Relaxed structures: F-43m GaSb(110) on P63/mmc BN(0001)

2 cells of GaSb(110) on 10 of BN(0001), with [1-10] along [1-100]; the film is strained by +2.4% and +0.3% in the plane and −0.8% along its normal. The learned potential PET-MAD placed the film on the substrate, for up to three pairs of terminations. DFT then relaxed up to 6 Å on each side of the interface, with the rest of the substrate held and the rest of the film rigid, and the same atoms of each slab alone.

The interface (60 B, 22 Ga, 60 N and 22 Sb atoms), relaxed in r2SCAN+rVV10:
164
Lattice="0 4.3341 0 -12.5114 0 0 0 0 56" pbc="T T F"
N -11.244 0.723 6.976
N -8.742 0.723 6.976
N -6.239 0.723 6.976
N -3.737 0.723 6.976
N -1.235 0.723 6.976
B -12.495 1.445 6.977
B -9.992 1.445 6.977
B -7.49 1.445 6.977
B -4.988 1.445 6.977
B -2.486 1.445 6.977
N -12.495 2.89 6.976
N -9.993 2.89 6.976
N -7.49 2.89 6.976
N -4.988 2.89 6.976
N -2.486 2.89 6.976
B -11.244 3.612 6.977
B -8.741 3.612 6.977
B -6.239 3.612 6.977
B -3.737 3.612 6.977
B -1.234 3.612 6.977
B -11.27 0.713 10.3
B -8.768 0.713 10.3
B -6.265 0.713 10.3
B -3.763 0.713 10.3
B -1.261 0.713 10.3
N -10.019 1.436 10.3
N -7.517 1.436 10.3
N -5.014 1.436 10.3
N -2.512 1.436 10.3
N -0.01 1.436 10.3
B -10.019 2.88 10.3
B -7.516 2.88 10.3
B -5.014 2.88 10.3
B -2.512 2.88 10.3
B -0.01 2.88 10.3
N -11.27 3.603 10.3
N -8.768 3.603 10.3
N -6.266 3.603 10.3
N -3.763 3.603 10.3
N -1.261 3.603 10.3
N -11.26 0.722 13.668
N -8.758 0.722 13.668
N -6.256 0.722 13.668
N -3.753 0.722 13.668
N -1.251 0.722 13.668
B -10.009 1.445 13.668
B -7.507 1.445 13.668
B -5.005 1.445 13.668
B -2.502 1.445 13.668
B 0 1.445 13.668
N -10.009 2.889 13.668
N -7.507 2.889 13.668
N -5.005 2.889 13.668
N -2.502 2.889 13.668
N 0 2.889 13.668
B -11.26 3.612 13.668
B -8.758 3.612 13.668
B -6.256 3.612 13.668
B -3.753 3.612 13.668
B -1.251 3.612 13.668
B -11.26 0.722 16.904
B -8.758 0.722 16.904
B -6.256 0.722 16.904
B -3.753 0.722 16.904
B -1.251 0.722 16.904
N -10.009 1.445 16.904
N -7.507 1.445 16.904
N -5.005 1.445 16.904
N -2.502 1.445 16.904
N 0 1.445 16.904
B -10.009 2.889 16.904
B -7.507 2.889 16.904
B -5.005 2.889 16.904
B -2.502 2.889 16.904
B 0 2.889 16.904
N -11.26 3.612 16.904
N -8.758 3.612 16.904
N -6.256 3.612 16.904
N -3.753 3.612 16.904
N -1.251 3.612 16.904
N -11.256 0.733 20.24
N -8.754 0.732 20.241
N -6.252 0.732 20.24
N -3.749 0.731 20.239
N -1.246 0.733 20.241
B -12.507 1.455 20.241
B -10.005 1.455 20.241
B -7.502 1.454 20.241
B -5 1.454 20.24
B -2.498 1.454 20.24
N -12.507 2.9 20.241
N -10.005 2.899 20.24
N -7.502 2.899 20.241
N -5 2.898 20.238
N -2.498 2.899 20.24
B -11.256 3.622 20.24
B -8.754 3.621 20.241
B -6.251 3.621 20.24
B -3.749 3.621 20.24
B -1.247 3.622 20.24
N -5.015 1.448 23.54
B -11.271 0.726 23.558
B -8.77 0.726 23.577
B -6.266 0.727 23.564
B -3.764 0.726 23.558
B -1.263 0.728 23.58
N -10.02 1.448 23.555
N -7.518 1.448 23.589
N -2.514 1.449 23.58
N -0.011 1.45 23.573
B -10.02 2.892 23.566
B -7.519 2.893 23.582
B -5.016 2.893 23.556
B -2.515 2.894 23.577
B -0.011 2.895 23.57
N -11.271 3.616 23.554
N -8.77 3.616 23.584
N -6.267 3.616 23.572
N -3.765 3.616 23.555
N -1.263 3.617 23.591
Sb -11.167 2.395 27.106
Sb -4.906 2.403 27.106
Ga -12.468 0.227 27.847
Ga -6.21 0.235 27.846
Ga -9.82 2.398 29.415
Ga -3.563 2.397 29.418
Sb -8.257 0.231 29.49
Sb -2.002 0.23 29.492
Ga -6.651 0.229 31.632
Ga -0.394 0.23 31.633
Sb -11.348 2.397 31.609
Sb -5.093 2.396 31.61
Sb -8.232 0.231 33.764
Sb -1.976 0.231 33.764
Ga -9.785 2.398 33.764
Ga -3.53 2.398 33.764
Ga -6.657 0.231 35.906
Ga -0.402 0.231 35.906
Sb -11.36 2.398 35.906
Sb -5.104 2.398 35.906
Sb -8.232 0.231 38.048
Sb -1.976 0.231 38.048
Ga -9.785 2.398 38.048
Ga -3.53 2.398 38.048
Ga -6.657 0.231 40.19
Ga -0.402 0.231 40.19
Sb -11.36 2.398 40.19
Sb -5.104 2.398 40.19
Sb -8.232 0.231 42.331
Sb -1.976 0.231 42.331
Ga -9.785 2.398 42.331
Ga -3.53 2.398 42.331
Ga -6.649 0.238 44.463
Ga -0.393 0.238 44.463
Sb -11.344 2.405 44.488
Sb -5.089 2.405 44.488
Sb -8.254 0.243 46.59
Sb -1.998 0.243 46.59
Ga -9.813 2.411 46.697
Ga -3.557 2.411 46.697
Ga -12.462 0.238 48.23
Ga -6.206 0.238 48.23
Sb -11.171 2.406 48.994
Sb -4.915 2.406 48.994

The strained slab of F-43m GaSb(110) alone (22 Ga and 22 Sb atoms), relaxed in r2SCAN+rVV10:
44
Lattice="0 4.3341 0 -12.5114 0 0 0 0 35.84" pbc="T T F"
Sb -11.163 2.398 6.974
Sb -4.907 2.398 6.973
Ga -12.451 0.231 7.741
Ga -6.194 0.231 7.74
Ga -9.8 2.402 9.271
Ga -3.545 2.402 9.27
Sb -8.244 0.235 9.376
Sb -1.988 0.234 9.377
Ga -6.636 0.229 11.505
Ga -0.379 0.229 11.505
Sb -11.329 2.396 11.481
Sb -5.073 2.395 11.48
Sb -8.22 0.222 13.637
Sb -1.964 0.222 13.637
Ga -9.774 2.389 13.637
Ga -3.518 2.389 13.637
Ga -6.646 0.222 15.779
Ga -0.39 0.222 15.779
Sb -11.348 2.389 15.779
Sb -5.092 2.389 15.779
Sb -8.22 0.222 17.92
Sb -1.964 0.222 17.92
Ga -9.774 2.389 17.92
Ga -3.518 2.389 17.92
Ga -6.646 0.222 20.062
Ga -0.39 0.222 20.062
Sb -11.348 2.389 20.062
Sb -5.092 2.389 20.062
Sb -8.22 0.222 22.204
Sb -1.964 0.222 22.204
Ga -9.774 2.389 22.204
Ga -3.518 2.389 22.204
Ga -6.637 0.23 24.335
Ga -0.381 0.23 24.335
Sb -11.333 2.396 24.36
Sb -5.077 2.396 24.36
Sb -8.242 0.234 26.462
Sb -1.986 0.234 26.462
Ga -9.801 2.402 26.57
Ga -3.546 2.402 26.57
Ga -12.45 0.23 28.103
Ga -6.194 0.23 28.103
Sb -11.159 2.397 28.867
Sb -4.904 2.397 28.867
